Relaxed surfaces of AsLiN2 (I-42d)

Miller indices refer to the conventional cell with roughly a = 4.7 Å, c = 7.8 Å. A slab's termination, or an adsorbate's site, needn't be the most stable one. Unless it was free, the lattice is the bulk crystal's, which may come from another functional.

A (110) slab (8 As, 8 Li and 16 N atoms), relaxed in r2SCAN+rVV10:
32
Lattice="5.1289 0 0 -0.8439 5.059 0 0 0 25.9923" pbc="T T F"
N -0.15 4.37 6.891
Li 2.572 0.026 7.108
N 3.046 2.029 7.379
As 4.639 2.831 7.413
N 0.465 1.95 8.656
Li 5.084 0.043 8.785
As 2.158 2.503 8.855
N 2.359 4.275 9.019
N 2.781 1.741 10.361
Li 4.711 2.483 10.538
As 1.713 5.028 10.509
N -0.002 4.517 10.658
N 2.564 4.513 12.002
Li 2.134 2.493 12.175
As 4.277 5.012 12.161
N 0.216 1.723 12.341
N -0.206 4.252 13.651
As 4.699 2.482 13.831
Li 1.712 5.023 13.817
N 2.986 1.983 13.99
N 0.42 1.988 15.334
As 2.135 2.498 15.483
Li 4.289 5.013 15.454
N 2.359 4.271 15.632
N 2.781 1.746 16.973
As 1.736 5.032 17.137
Li 4.662 2.573 17.208
N 0.043 4.479 17.336
As 5.061 0.301 18.579
N 2.624 4.559 18.613
Li 2.15 2.556 18.884
N 0.272 1.841 19.101

A (102) slab (14 As, 14 Li and 28 N atoms), relaxed in r2SCAN+rVV10:
56
Lattice="4.688 0 0 0 12.2139 0 0 0 23.3722" pbc="T T F"
N 1.258 3.369 6.816
Li 2.223 1.684 7.084
N 1.414 6.3 7.155
As 2.335 7.813 7.219
Li 2.229 10.857 7.202
N 1.062 0.193 7.273
N 1.207 9.166 7.333
As 2.106 4.679 7.369
Li 4.684 2.949 8.498
N 3.566 7.754 8.548
N 3.743 10.648 8.637
As 0.047 12.182 8.638
N 3.324 4.594 8.706
Li 4.663 6.08 8.704
As 0.011 9.148 8.663
N 3.507 1.294 8.802
N 1.417 2.767 10.148
N 1.139 12.102 10.105
As 2.341 1.214 10.171
As 2.376 4.268 10.218
Li 2.342 7.339 10.213
N 0.959 8.869 10.17
Li 2.346 10.422 10.165
N 1.202 5.632 10.342
Li 4.687 2.476 11.638
N 3.538 4.205 11.573
N 3.281 0.981 11.686
As 0.024 5.553 11.695
N 3.775 7.088 11.686
As 0.024 8.624 11.677
Li 4.687 11.7 11.734
N 3.538 9.971 11.8
N 1.202 8.544 13.03
As 2.341 0.749 13.201
Li 2.346 3.754 13.207
N 0.959 5.308 13.202
Li 2.342 6.838 13.16
As 2.376 9.909 13.155
N 1.417 11.409 13.224
N 1.139 2.074 13.267
N 3.507 0.669 14.57
As 0.047 1.994 14.735
N 3.743 3.529 14.736
As 0.011 5.029 14.709
Li 4.663 8.096 14.668
N 3.324 9.583 14.666
N 3.566 6.423 14.824
Li 4.684 11.227 14.874
N 1.207 5.011 16.039
As 2.106 9.497 16.003
N 1.062 1.769 16.099
Li 2.229 3.319 16.17
As 2.335 6.364 16.153
N 1.414 7.877 16.217
Li 2.223 0.279 16.288
N 1.258 10.808 16.556

A (101) slab (12 As, 12 Li and 24 N atoms), relaxed in r2SCAN+rVV10:
48
Lattice="4.688 0 0 0 9.1239 0 0 0 26.1255" pbc="T T F"
N 1.076 6.808 7.182
Li 0.405 8.85 7.32
Li 2.188 5.144 7.552
N 1.197 3.458 8.231
N 3.535 8.014 8.321
As 2.344 2.109 8.482
As 0.034 6.69 8.584
N 1.387 0.647 8.963
N 3.74 5.227 8.983
As 4.678 3.793 9.51
As 2.325 8.345 9.576
N 3.52 2.462 9.837
N 1.152 7.049 9.983
Li 4.656 0.907 10.524
Li 2.327 5.465 10.545
N 0.908 4.044 11.043
N 3.254 8.663 11.082
Li 2.296 2.604 11.553
Li 4.642 7.205 11.599
N 3.48 5.621 12.234
N 1.13 1.066 12.266
As 4.651 4.3 12.546
As 2.308 8.875 12.58
N 3.704 2.865 13.063
N 1.374 7.427 13.063
As 2.308 5.978 13.546
As 4.651 1.429 13.58
N 3.48 0.109 13.891
N 1.13 4.664 13.86
Li 4.642 7.648 14.526
Li 2.296 3.126 14.573
N 3.254 6.191 15.044
N 0.908 1.686 15.083
Li 2.327 0.265 15.58
Li 4.656 4.823 15.602
N 1.152 7.805 16.143
N 3.52 3.268 16.288
As 2.325 6.508 16.55
As 4.678 1.936 16.615
N 3.74 0.502 17.143
N 1.387 5.082 17.163
As 0.034 8.163 17.542
As 2.344 3.621 17.644
N 3.535 6.839 17.805
N 1.197 2.272 17.894
Li 2.188 0.585 18.574
Li 0.405 6.004 18.805
N 1.076 8.045 18.943

A (110) slab (12 As, 12 Li and 24 N atoms), relaxed in r2SCAN+rVV10 with the first 16 atoms held:
48
Lattice="5.1289 0 0 -0.8439 5.059 0 0 0 32.6221" pbc="T T F"
N -0.204 4.301 13.66
Li 2.564 0 13.825
As -0.422 2.53 13.825
N 2.996 2.023 13.99
N 0.431 2.023 15.317
Li 0 0 15.482
As 2.143 2.53 15.482
N 2.361 4.301 15.647
N 2.782 1.771 16.975
As 2.564 0 17.14
Li -0.422 2.53 17.14
N 0.009 4.553 17.305
N 2.574 4.553 18.632
As 0 0 18.797
Li 2.143 2.53 18.797
N 0.218 1.771 18.962
N -0.143 4.41 6.892
Li 2.581 0.064 7.117
N 3.052 2.07 7.382
As 4.645 2.871 7.414
N 0.47 1.991 8.658
Li 5.092 0.083 8.789
As 2.163 2.544 8.857
N 2.365 4.317 9.022
N 2.788 1.782 10.362
As 2.564 0.01 10.512
Li -0.413 2.526 10.538
N 0.005 4.56 10.663
N 2.571 4.555 12.006
Li 2.143 2.535 12.175
As 4.284 5.057 12.165
N 0.221 1.77 12.335
N -0.201 4.299 20.287
Li 2.565 0.005 20.447
As 4.706 2.528 20.457
N 2.993 2.026 20.616
N 0.427 2.03 21.959
As 2.142 2.54 22.11
Li -0.835 5.055 22.084
N 2.366 4.311 22.261
N 2.787 1.787 23.601
As 2.585 0.015 23.765
Li 4.67 2.613 23.833
N 0.048 4.52 23.964
As 5.067 0.341 25.208
N 2.63 4.6 25.24
Li 2.159 2.593 25.505
N 0.279 1.88 25.73
